Relaxed point defects in Th3MnSi5 (Imma)

Each is one defect in a periodic cell, named by the atoms that it adds and removes. Nearby atoms may have rearranged, and its site needn't be the most stable one. Unless it was free, the lattice is the bulk crystal's, which may come from another functional.

One Mn vacancy (Mn11Si60Th36, net moment 3.6 μB), relaxed in r2SCAN:
107
Lattice="0 12.3924 0 -12.5338 12.3924 0 0 24.7848 14.3337" pbc="T T T"
Si -4.11 5.144 0.609
Si -4.11 9.314 0.609
Si -8.425 13.425 0.609
Si -4.109 13.425 0.609
Si -8.424 17.536 0.609
Si -8.424 21.706 0.609
Si 0 5.158 0.653
Si 0 9.3 0.653
Si 0 13.425 0.665
Th -6.267 11.369 1.711
Th -6.267 15.482 1.711
Th -6.267 19.621 1.702
Th -2.098 7.229 1.781
Th -2.081 11.365 1.786
Th -10.452 15.485 1.786
Th -2.081 15.485 1.786
Th -10.436 19.621 1.781
Th -10.452 23.757 1.786
Mn 0 9.279 3.007
Si -4.195 13.425 3.019
Si -8.321 17.554 3.016
Si -4.213 17.554 3.016
Mn 0 17.571 3.007
Si -8.321 21.689 3.016
Si -4.213 21.689 3.016
Si -8.339 25.817 3.019
Si -2.013 13.425 4.13
Si -10.521 25.817 4.13
Si -2.052 9.292 4.158
Mn -6.267 13.425 4.156
Mn -6.267 17.55 4.168
Si -10.481 17.558 4.158
Si -2.052 17.558 4.158
Si -10.481 21.684 4.158
Mn -6.267 21.693 4.168
Th 0 11.349 5.432
Th -4.159 15.486 5.388
Th 0 15.501 5.432
Th -8.366 19.621 5.396
Th -4.167 19.621 5.396
Th -8.375 23.756 5.388
Th -4.159 23.756 5.388
Th -8.375 27.879 5.388
Th 0 19.621 5.472
Si -2.138 13.425 6.539
Si -6.267 17.558 6.524
Si -6.267 21.685 6.524
Si -10.396 25.817 6.539
Si -6.267 25.817 6.515
Si -2.149 17.553 6.565
Si -10.385 21.69 6.565
Si -2.149 21.69 6.565
Si -10.385 29.945 6.565
Si -10.395 23.762 7.748
Si -2.139 23.762 7.748
Si -10.395 27.873 7.748
Si -2.139 27.873 7.748
Si -2.152 19.621 7.764
Si -6.267 23.754 7.812
Si -6.267 27.881 7.812
Si -10.382 32.014 7.764
Si -6.267 32.014 7.82
Th 0 17.555 8.858
Th -4.161 21.69 8.944
Th 0 21.688 8.858
Th -8.372 25.817 8.941
Th -4.162 25.817 8.941
Th 0 25.817 8.855
Th -8.373 29.945 8.944
Th -4.161 29.945 8.944
Th -8.373 34.082 8.944
Si -2.055 23.751 10.167
Mn -6.267 27.885 10.171
Si -2.055 27.884 10.167
Si -10.472 32.014 10.179
Mn -6.267 32.014 10.179
Si -2.062 32.014 10.179
Si -10.479 36.143 10.167
Mn -6.267 36.142 10.171
Si -10.479 40.276 10.167
Mn 0 19.621 11.331
Mn 0 23.741 11.328
Si -4.208 23.754 11.327
Si -8.325 27.881 11.327
Si -4.208 27.881 11.327
Mn 0 27.894 11.328
Si -8.322 32.014 11.338
Si -4.212 32.014 11.338
Si -8.325 36.146 11.327
Th -2.094 25.817 12.55
Th -10.44 38.21 12.55
Th -6.267 29.944 12.648
Th -2.099 29.941 12.563
Th -10.435 34.087 12.563
Th -6.267 34.084 12.648
Th -2.099 34.087 12.563
Th -6.267 38.21 12.642
Th -10.435 42.333 12.563
Si 0 23.759 13.693
Si -4.107 27.873 13.738
Si 0 27.876 13.693
Si 0 32.014 13.695
Si -8.427 36.154 13.738
Si -4.107 36.154 13.738
Si -8.427 40.265 13.738
Si -4.106 32.014 13.753
Si -8.428 44.406 13.753
